Relaxed structures: LiBaInSb2

In LiBaInSb2, every In atom was replaced by Al or Tl. Each began in the structure of LiBaInSb2, and the atoms and the lattice relaxed within its symmetry.

LiBaInSb2 (I-4m2), relaxed in PBEsol (VASP):
{"group": "I-4m2", "cell": {"a": 4.489, "c": 14.391}, "sites": [["Ba", "2c", 0, 0.5, 0.25], ["In", "2b", 0, 0, 0.5], ["Li", "2a", 0, 0, 0], ["Sb", "4f", 0, 0.5, 0.6267]]}

LiBaInSb2 (I-4m2), relaxed in LDA (GPAW):
{"group": "I-4m2", "cell": {"a": 4.433, "c": 14.23}, "sites": [["Ba", "2c", 0, 0.5, 0.25], ["In", "2b", 0, 0, 0.5], ["Li", "2a", 0, 0, 0], ["Sb", "4f", 0, 0.5, 0.6259]]}

LiBaAlSb2 (I-4m2), relaxed in PBEsol (VASP):
{"group": "I-4m2", "cell": {"a": 4.356, "c": 14.284}, "sites": [["Al", "2b", 0, 0, 0.5], ["Ba", "2c", 0, 0.5, 0.25], ["Li", "2a", 0, 0, 0], ["Sb", "4f", 0, 0.5, 0.6176]]}

LiBaAlSb2 (I-4m2), relaxed in LDA (GPAW):
{"group": "I-4m2", "cell": {"a": 4.311, "c": 14.141}, "sites": [["Al", "2b", 0, 0, 0.5], ["Ba", "2c", 0, 0.5, 0.25], ["Li", "2a", 0, 0, 0], ["Sb", "4f", 0, 0.5, 0.617]]}

LiBaTlSb2 (I-4m2), relaxed in PBEsol (VASP):
{"group": "I-4m2", "cell": {"a": 4.661, "c": 13.79}, "sites": [["Ba", "2c", 0, 0.5, 0.25], ["Li", "2a", 0, 0, 0], ["Sb", "4f", 0, 0.5, 0.6371], ["Tl", "2b", 0, 0, 0.5]]}

LiBaTlSb2 (I-4m2), relaxed in LDA (GPAW):
{"group": "I-4m2", "cell": {"a": 4.589, "c": 13.66}, "sites": [["Ba", "2c", 0, 0.5, 0.25], ["Li", "2a", 0, 0, 0], ["Sb", "4f", 0, 0.5, 0.6356], ["Tl", "2b", 0, 0, 0.5]]}

LiBaTlSb2 (I-4m2), held on the lattice of LiBaInSb2, relaxed in r2SCAN (VASP):
{"group": "I-4m2", "cell": {"a": 4.527, "c": 14.791}, "sites": [["Ba", "2c", 0, 0.5, 0.25], ["Li", "2a", 0, 0, 0], ["Sb", "4f", 0, 0.5, 0.6278], ["Tl", "2b", 0, 0, 0.5]]}

LiBaTlSb2 (I-4m2), held on the lattice of LiBaInSb2, relaxed in PBEsol (VASP):
{"group": "I-4m2", "cell": {"a": 4.502, "c": 14.312}, "sites": [["Ba", "2c", 0, 0.5, 0.25], ["Li", "2a", 0, 0, 0], ["Sb", "4f", 0, 0.5, 0.6344], ["Tl", "2b", 0, 0, 0.5]]}

LiBaTlSb2 (I-4m2), held on the lattice of LiBaInSb2, relaxed in LDA (GPAW):
{"group": "I-4m2", "cell": {"a": 4.449, "c": 14.12}, "sites": [["Ba", "2c", 0, 0.5, 0.25], ["Li", "2a", 0, 0, 0], ["Sb", "4f", 0, 0.5, 0.633], ["Tl", "2b", 0, 0, 0.5]]}
